Relaxed surfaces of KCuHfSe3 (Cmcm)

Miller indices refer to the conventional cell with roughly a = 3.9 Å, b = 14.7 Å, c = 10.2 Å. A slab's termination, or an adsorbate's site, needn't be the most stable one. Unless it was free, the lattice is the bulk crystal's, which may come from another functional.

A (010) slab (8 Cu, 8 Hf, 8 K and 24 Se atoms), relaxed in r2SCAN:
48
Lattice="7.7438 0 0 0 10.1525 0 0 0 30.2868" pbc="T T F"
K 5.751 2.538 8.249
K 0.03 7.614 8.171
Se 5.798 5.58 9.647
Se 5.798 9.649 9.647
Se 1.948 5.583 9.676
Se 1.948 9.646 9.676
Se 0.055 2.538 10.522
Se 3.798 2.538 10.559
Cu 5.757 7.614 10.94
Cu 1.986 7.614 10.953
Hf 0.01 0.015 11.477
Hf 0.01 5.061 11.477
Hf 3.858 5.078 11.478
Hf 3.858 10.15 11.478
Cu 5.813 2.538 11.952
Cu 1.908 2.538 12.07
Se 7.731 7.614 12.395
Se 3.881 7.614 12.454
Se 1.933 0.494 13.305
Se 5.809 0.521 13.269
Se 1.933 4.582 13.305
Se 5.809 4.555 13.269
K 1.915 7.614 15.109
K 5.83 7.614 15.107
K 3.893 2.538 15.178
K 7.722 2.538 15.18
Se -0.001 5.597 17.018
Se 3.874 5.57 16.982
Se -0.001 9.631 17.018
Se 3.874 9.658 16.982
Se 1.927 2.538 17.833
Se 5.821 2.538 17.892
Cu 3.9 7.614 18.216
Cu 7.739 7.614 18.335
Hf 1.95 0.002 18.809
Hf 1.95 5.074 18.809
Hf 5.798 5.091 18.81
Hf 5.798 10.138 18.81
Cu 0.051 2.538 19.346
Cu 3.822 2.538 19.333
Se 2.01 7.614 19.728
Se 5.753 7.614 19.765
Se 0.01 0.503 20.64
Se 3.86 0.507 20.611
Se 0.01 4.573 20.64
Se 3.86 4.569 20.611
K 0.057 7.614 22.038
K 5.778 2.538 22.116

A (010) slab (4 Cu, 4 Hf, 4 K and 12 Se atoms), relaxed in r2SCAN with the first 10 atoms held:
24
Lattice="3.8719 0 0 0 10.1525 0 0 0 28.3961" pbc="T T F"
Se 0 0.523 11.387
Se 0 4.553 11.387
K 0 7.614 13.228
K 1.936 2.538 13.278
Se 1.936 5.599 15.118
Se 1.936 9.63 15.118
Se 0 2.538 15.948
Cu 1.936 7.614 16.422
Hf 0 0 16.922
Hf 0 5.076 16.922
Se 0 5.638 7.807
Se 0 9.591 7.807
Se 1.936 2.538 8.575
Cu 0 7.614 9.128
Hf 1.936 5.079 9.51
Hf 1.936 10.15 9.51
Cu 0 2.538 10.056
Se 1.936 7.614 10.601
Cu 1.936 2.538 17.422
Se 0 7.614 17.891
Se 1.936 0.517 18.782
Se 1.936 4.559 18.782
K 0 2.538 20.324
K 1.936 7.614 20.316

A (130) slab (8 Cu, 8 Hf, 8 K and 24 Se atoms), relaxed in r2SCAN with the first 22 atoms held:
48
Lattice="9.3587 0 0 0 10.1525 0 0 0 27.0839" pbc="T T F"
K 7.45 7.614 11.28
Se 1.386 7.614 11.419
Se 4.766 5.599 11.625
Se 4.766 9.63 11.625
Hf 2.15 0 12.024
Hf 2.15 5.076 12.024
Se 8.893 0.523 12.423
Se 8.893 4.553 12.423
Se 2.914 2.538 12.628
K 6.209 2.538 12.767
Cu 0.557 2.538 13.232
Cu 1.341 7.614 13.852
K 5.047 7.614 14.316
Se 8.342 7.614 14.456
Se 2.363 5.599 14.661
Se 2.363 9.63 14.661
Hf 9.106 0 15.06
Hf 9.106 5.076 15.06
Se 6.49 0.523 15.459
Se 6.49 4.553 15.459
Se 0.511 2.538 15.664
K 3.806 2.538 15.804
K 0.358 7.614 8.189
Se 3.685 7.614 8.313
Cu 6.025 7.614 8.288
Se 7.037 5.541 8.433
Se 7.037 9.688 8.433
Se 5.14 2.538 9.105
Hf 4.618 5.142 9.141
Hf 4.618 10.087 9.141
K 8.581 2.538 9.347
Se 1.959 0.488 9.385
Se 1.959 4.588 9.385
Cu 2.923 2.538 10.197
Cu 3.726 7.614 10.747
Cu 7.53 2.538 16.336
Cu 8.333 7.614 16.887
Se 9.297 5.564 17.698
K 2.675 7.614 17.737
Se 9.297 9.664 17.698
Hf 6.638 0.066 17.943
Hf 6.638 5.011 17.943
Se 6.116 7.614 17.979
Se 4.218 0.464 18.651
Se 4.218 4.612 18.651
Cu 5.231 2.538 18.796
Se 7.57 2.538 18.771
K 1.539 2.538 18.895

A (011) slab (6 Cu, 6 Hf, 6 K and 18 Se atoms), relaxed in r2SCAN:
36
Lattice="3.8719 0 0 0 17.8461 0 0 0 28.6532" pbc="T T F"
Cu 0 4.114 8.076
Se 1.936 5.355 8.361
Se 0 1.865 8.69
Se 1.936 10.344 9.54
Hf 1.936 3.199 9.968
K 0 7.33 10.057
Se 1.936 13.821 10.214
K 0 16.624 10.331
Hf 0 12.019 10.368
Se 0 4.323 11.557
Se 1.936 0.939 11.711
Cu 1.936 10.274 11.949
Cu 0 2.115 12.542
Se 1.936 8.058 12.833
Se 0 11.514 12.87
Se 0 16.318 13.704
K 1.936 4.597 14.167
Hf 1.936 0.26 14.327
Hf 0 9.183 14.327
K 1.936 13.769 14.486
Se 0 2.048 14.949
Se 0 6.851 15.783
Se 1.936 10.308 15.82
Cu 0 16.25 16.111
Cu 1.936 8.092 16.704
Se 1.936 17.426 16.942
Se 0 14.042 17.096
K 0 1.741 18.322
Hf 0 6.347 18.285
Se 1.936 4.545 18.44
K 0 11.035 18.596
Hf 1.936 15.167 18.685
Se 1.936 8.021 19.113
Se 0 16.5 19.963
Se 1.936 13.011 20.292
Cu 0 14.252 20.577

A (001) slab (8 Cu, 8 Hf, 8 K and 24 Se atoms), relaxed in r2SCAN:
48
Lattice="3.8719 0 0 0 14.6769 0 0 0 35.8649" pbc="T T F"
Se 1.936 6.361 7.512
Cu 0 7.571 7.936
K 0 3.841 8.13
Se 1.936 1.524 9.377
Se 0 9.133 9.672
Hf 1.936 7.341 9.995
Hf 0 0.102 10.523
Se 1.936 12.931 10.711
Se 0 5.574 10.814
K 1.936 3.738 12.724
K 0 10.97 12.744
Se 1.936 8.321 12.756
Cu 1.936 14.203 12.763
Se 0 1.048 12.861
Cu 0 6.852 12.853
Se 1.936 12.921 14.797
Se 0 5.534 14.85
Hf 1.936 7.377 15.167
Hf 0 14.64 15.58
Se 1.936 1.803 15.903
Se 0 9.113 15.911
Cu 1.936 0.495 17.907
Se 1.936 6.347 17.889
K 1.936 11.011 17.866
K 0 3.673 17.999
Cu 0 7.834 17.958
Se 0 13.686 17.976
Se 1.936 1.774 19.954
Se 0 9.141 19.962
Hf 1.936 7.301 20.285
Hf 0 0.038 20.698
Se 1.936 12.873 21.015
Se 0 5.583 21.068
Se 1.936 8.386 23.004
Cu 1.936 14.19 23.011
Se 0 0.983 23.109
K 1.936 3.632 23.12
Cu 0 6.864 23.102
K 0 11.076 23.141
Se 1.936 12.912 25.051
Se 0 5.592 25.154
Hf 1.936 7.44 25.342
Hf 0 0.002 25.87
Se 1.936 1.795 26.193
Se 0 8.863 26.488
K 1.936 11.179 27.735
Cu 1.936 0.233 27.929
Se 0 13.7 28.353
